Relaxed crystal structures

CaYNi4Si4 (P4/mmm), relaxed in r2SCAN:
{"group": "P4/mmm", "cell": {"a": 3.953, "c": 9.566}, "sites": [["Ca", "1a", 0, 0, 0], ["Y", "1d", 0.5, 0.5, 0.5], ["Ni", "4i", 0, 0.5, 0.2518], ["Si", "2g", 0, 0, 0.373], ["Si", "2h", 0.5, 0.5, 0.1317]]}

YCr2Si2C (P4/mmm), relaxed in r2SCAN:
{"group": "P4/mmm", "cell": {"a": 3.949, "c": 5.344}, "sites": [["Y", "1a", 0, 0, 0], ["Cr", "2e", 0, 0.5, 0.5], ["Si", "2h", 0.5, 0.5, 0.2229], ["C", "1b", 0, 0, 0.5]]}

YMo2Si2C (P4/mmm), relaxed in r2SCAN:
{"group": "P4/mmm", "cell": {"a": 4.202, "c": 5.287}, "sites": [["Y", "1a", 0, 0, 0], ["Mo", "2e", 0, 0.5, 0.5], ["Si", "2h", 0.5, 0.5, 0.221], ["C", "1b", 0, 0, 0.5]]}

YCr2Si2C (P4/mmm), no spin, relaxed in r2SCAN:
{"group": "P4/mmm", "cell": {"a": 3.941, "c": 5.213}, "sites": [["Y", "1a", 0, 0, 0], ["Cr", "2e", 0, 0.5, 0.5], ["Si", "2h", 0.5, 0.5, 0.2295], ["C", "1b", 0, 0, 0.5]]}

YTa3C4 (P4/mmm), relaxed in r2SCAN:
{"group": "P4/mmm", "cell": {"a": 3.246, "c": 9.128}, "sites": [["Y", "1a", 0, 0, 0], ["C", "1c", 0.5, 0.5, 0], ["Ta", "2h", 0.5, 0.5, 0.25], ["C", "2g", 0, 0, 0.2622], ["Ta", "1b", 0, 0, 0.5], ["C", "1d", 0.5, 0.5, 0.5]]}

YZr3C3N (P4/mmm), relaxed in r2SCAN:
{"group": "P4/mmm", "cell": {"a": 3.357, "c": 9.559}, "sites": [["Y", "1a", 0, 0, 0], ["N", "1c", 0.5, 0.5, 0], ["Zr", "2h", 0.5, 0.5, 0.2544], ["C", "2g", 0, 0, 0.2569], ["Zr", "1b", 0, 0, 0.5], ["C", "1d", 0.5, 0.5, 0.5]]}

Lu3YN4 (P4/mmm), relaxed in r2SCAN:
{"group": "P4/mmm", "cell": {"a": 3.379, "c": 9.557}, "sites": [["Y", "1a", 0, 0, 0], ["N", "1c", 0.5, 0.5, 0], ["Lu", "2h", 0.5, 0.5, 0.2533], ["N", "2g", 0, 0, 0.2543], ["Lu", "1b", 0, 0, 0.5], ["N", "1d", 0.5, 0.5, 0.5]]}

YZr3N4 (P4/mmm), relaxed in r2SCAN:
{"group": "P4/mmm", "cell": {"a": 3.292, "c": 9.308}, "sites": [["Y", "1a", 0, 0, 0], ["N", "1c", 0.5, 0.5, 0], ["Zr", "2h", 0.5, 0.5, 0.254], ["N", "2g", 0, 0, 0.2562], ["Zr", "1b", 0, 0, 0.5], ["N", "1d", 0.5, 0.5, 0.5]]}

LuYZr2N4 (P4/mmm), relaxed in r2SCAN:
{"group": "P4/mmm", "cell": {"a": 3.315, "c": 9.356}, "sites": [["Y", "1a", 0, 0, 0], ["N", "1c", 0.5, 0.5, 0], ["Zr", "2h", 0.5, 0.5, 0.2526], ["N", "2g", 0, 0, 0.2543], ["Lu", "1b", 0, 0, 0.5], ["N", "1d", 0.5, 0.5, 0.5]]}

LuZrN2 (R-3m), relaxed in r2SCAN:
{"group": "R-3m", "cell": {"a": 3.28, "c": 16.155}, "sites": [["Lu", "3a", 0, 0, 0], ["Zr", "3b", 0, 0, 0.5], ["N", "6c", 0, 0, 0.247]]}

Lu2YZrN4 (P4/mmm), relaxed in r2SCAN:
{"group": "P4/mmm", "cell": {"a": 3.347, "c": 9.441}, "sites": [["Y", "1a", 0, 0, 0], ["N", "1c", 0.5, 0.5, 0], ["Lu", "2h", 0.5, 0.5, 0.2534], ["N", "2g", 0, 0, 0.2613], ["Zr", "1b", 0, 0, 0.5], ["N", "1d", 0.5, 0.5, 0.5]]}

Lu2YHfN4 (P4/mmm), relaxed in r2SCAN:
{"group": "P4/mmm", "cell": {"a": 3.336, "c": 9.402}, "sites": [["Y", "1a", 0, 0, 0], ["N", "1c", 0.5, 0.5, 0], ["Lu", "2h", 0.5, 0.5, 0.253], ["N", "2g", 0, 0, 0.2645], ["Hf", "1b", 0, 0, 0.5], ["N", "1d", 0.5, 0.5, 0.5]]}

LuHfN2 (R-3m), relaxed in r2SCAN:
{"group": "R-3m", "cell": {"a": 3.255, "c": 16.057}, "sites": [["Lu", "3a", 0, 0, 0], ["Hf", "3b", 0, 0, 0.5], ["N", "6c", 0, 0, 0.2452]]}
